Relaxed surfaces of ScZr2In (I4/mmm)

Miller indices refer to the conventional cell with roughly a = 4.4 Å, c = 9.4 Å. A slab's termination, or an adsorbate's site, needn't be the most stable one. Unless it was free, the lattice is the bulk crystal's, which may come from another functional.

A (112) slab with In2Sc6 beyond the crystal's formula (8 In, 12 Sc and 12 Zr atoms, net moment 1 μB), relaxed in r2SCAN:
32
Lattice="6.1756 0 0 0 11.2863 0 0 0 22.7536" pbc="T T F"
Sc 3.088 1.589 7.429
Sc 3.088 7.312 7.427
In 0 1.696 7.464
In 0 7.356 7.504
Sc 1.557 4.451 7.564
Sc 4.619 4.451 7.564
Zr 1.612 10.098 7.622
Zr 4.564 10.098 7.622
Sc 0 11.26 10.02
Zr 1.552 2.782 10.067
Zr 4.624 2.782 10.067
Sc 0 5.624 10.101
In 3.088 5.643 10.066
Zr 1.557 8.454 10.104
Zr 4.619 8.454 10.104
In 3.088 11.28 10.098
Zr 1.531 1.143 12.65
Zr 4.645 1.143 12.65
In 0 3.954 12.688
Sc 3.088 3.972 12.653
Zr 1.536 6.815 12.687
Zr 4.64 6.815 12.687
In 0 9.603 12.656
Sc 3.088 9.623 12.734
Zr 1.476 10.785 15.132
Zr 4.699 10.785 15.132
In 3.088 2.241 15.25
Sc 1.531 5.146 15.189
Sc 4.645 5.146 15.189
Sc 0 2.284 15.327
In 3.088 7.9 15.29
Sc 0 8.008 15.325

A (112) slab (8 In, 8 Sc and 16 Zr atoms), relaxed in r2SCAN:
32
Lattice="6.1756 0 0 0 11.2863 0 0 0 22.7536" pbc="T T F"
Sc 3.088 1.602 7.419
Sc 3.088 7.245 7.419
In 0 1.711 7.47
In 0 7.354 7.47
Zr 1.598 4.451 7.614
Zr 4.577 4.451 7.614
Zr 1.598 10.095 7.614
Zr 4.577 10.095 7.614
Sc 0 5.607 10.037
Sc 0 11.25 10.037
Zr 1.553 2.788 10.083
Zr 4.622 2.788 10.083
In 3.088 5.628 10.093
Zr 1.553 8.431 10.083
Zr 4.622 8.431 10.083
In 3.088 11.271 10.093
Zr 1.535 1.166 12.67
Zr 4.641 1.166 12.67
In 0 3.968 12.661
Sc 3.088 3.99 12.717
Zr 1.535 6.809 12.67
Zr 4.641 6.809 12.67
In 0 9.612 12.661
Sc 3.088 9.633 12.717
Zr 1.489 5.145 15.14
Zr 4.686 5.145 15.14
Zr 1.489 10.788 15.14
Zr 4.686 10.788 15.14
In 3.088 2.243 15.284
Sc 0 2.351 15.335
In 3.088 7.886 15.284
Sc 0 7.995 15.335

A (112) slab with In2Zr6 beyond the crystal's formula (16 In, 14 Sc and 34 Zr atoms, net moment 2.2 μB), relaxed in r2SCAN:
64
Lattice="6.1756 0 0 0 22.5725 0 0 0 22.7536" pbc="T T F"
In 0 1.699 7.424
Sc 3.088 7.239 7.427
Sc 3.088 12.899 7.422
Sc 3.088 18.563 7.4
In 0 18.672 7.45
Zr 3.088 1.622 7.517
In 0 7.355 7.467
In 0 13.004 7.477
Zr 1.615 4.413 7.599
Zr 4.561 4.413 7.599
Zr 1.598 10.098 7.617
Zr 4.578 10.098 7.617
Zr 1.597 15.759 7.615
Zr 4.578 15.759 7.615
Zr 1.612 21.461 7.622
Zr 4.564 21.461 7.622
Sc 0 5.602 10.005
Sc 0 11.254 10.042
Sc 0 16.909 10.026
Sc 0 22.556 10.026
Zr 1.564 2.775 10.099
Zr 4.612 2.775 10.099
In 3.088 5.62 10.09
Zr 1.555 8.432 10.091
Zr 4.62 8.432 10.091
In 3.088 11.277 10.093
Zr 1.553 14.084 10.088
Zr 4.622 14.084 10.088
In 3.088 16.922 10.092
Zr 1.552 19.721 10.053
Zr 4.623 19.721 10.053
In 3.088 22.554 10.139
In 0 20.902 12.615
Zr 1.535 1.162 12.701
Zr 4.64 1.162 12.701
In 0 3.961 12.662
Sc 3.088 3.974 12.727
Zr 1.534 6.799 12.665
Zr 4.641 6.799 12.665
In 0 9.605 12.661
Sc 3.088 9.629 12.712
Zr 1.532 12.451 12.663
Zr 4.643 12.451 12.663
In 0 15.263 12.664
Sc 3.088 15.281 12.749
Zr 1.524 18.108 12.655
Zr 4.651 18.108 12.655
Sc 3.088 20.9 12.727
Zr 1.49 5.124 15.138
Zr 4.685 5.124 15.138
Zr 1.49 10.785 15.137
Zr 4.685 10.785 15.137
Zr 1.476 21.995 15.132
Zr 4.699 21.995 15.132
Zr 1.473 16.47 15.155
Zr 4.702 16.47 15.155
Zr 0 19.261 15.237
In 3.088 2.211 15.304
In 3.088 7.879 15.277
Sc 0 7.984 15.331
In 3.088 13.528 15.287
Sc 0 13.643 15.327
In 3.088 19.184 15.33
Sc 0 2.32 15.353

A (112) slab with Sc4Zr4 beyond the crystal's formula (6 In, 10 Sc and 16 Zr atoms, net moment 1.9 μB), relaxed in r2SCAN:
32
Lattice="6.1756 0 0 0 11.2863 0 0 0 22.7536" pbc="T T F"
Sc 3.088 1.697 7.44
Sc 0 7.479 7.365
In 0 1.742 7.495
Sc 3.088 7.281 7.525
Zr 1.564 4.53 7.638
Zr 4.612 4.53 7.638
Zr 1.632 10.2 7.593
Zr 4.543 10.2 7.593
Sc 0 5.675 10.002
Zr 1.549 8.427 10.038
Zr 4.627 8.427 10.038
Sc 0 11.257 10.038
In 3.088 0.009 10.102
Zr 1.548 2.8 10.071
Zr 4.628 2.8 10.071
In 3.088 5.618 10.127
In 0 3.978 12.627
Zr 1.539 1.17 12.715
Zr 4.636 1.17 12.715
Zr 1.54 6.796 12.683
Zr 4.636 6.796 12.683
In 0 9.588 12.651
Sc 3.088 9.626 12.715
Sc 3.088 3.922 12.751
Zr 1.524 5.066 15.116
Zr 4.652 5.066 15.116
Sc 0 2.316 15.228
Zr 1.455 10.683 15.161
Zr 4.72 10.683 15.161
Sc 0 7.899 15.313
In 3.088 7.854 15.259
Sc 3.088 2.118 15.389

A (112) slab with In6Sc2 beyond the crystal's formula (12 In, 8 Sc and 12 Zr atoms), relaxed in r2SCAN:
32
Lattice="6.1756 0 0 0 11.2863 0 0 0 22.7536" pbc="T T F"
Sc 3.027 1.643 7.412
In 4.471 4.503 7.43
Sc 3.148 7.286 7.412
In 1.705 10.146 7.43
In 6.171 1.718 7.468
In 0.004 7.36 7.468
Zr 1.455 4.442 7.662
Zr 4.721 10.085 7.661
Sc 0.008 0.004 10.027
Zr 4.628 2.814 10.032
Sc 6.168 5.647 10.027
Zr 1.548 8.458 10.032
In 3.104 0.033 10.121
Zr 1.573 2.811 10.146
In 3.072 5.676 10.121
Zr 4.602 8.454 10.146
Zr 4.661 1.142 12.608
In 0.016 3.92 12.633
Zr 1.515 6.786 12.608
In 6.16 9.564 12.633
Zr 1.54 1.139 12.722
Sc 3.096 3.949 12.727
Zr 4.636 6.783 12.722
Sc 3.08 9.592 12.727
Zr 1.633 5.155 15.092
Zr 4.543 10.798 15.093
In 3.084 2.236 15.285
Sc 6.115 2.31 15.341
In 4.793 5.093 15.324
In 3.092 7.879 15.286
Sc 0.06 7.953 15.341
In 1.383 10.737 15.324
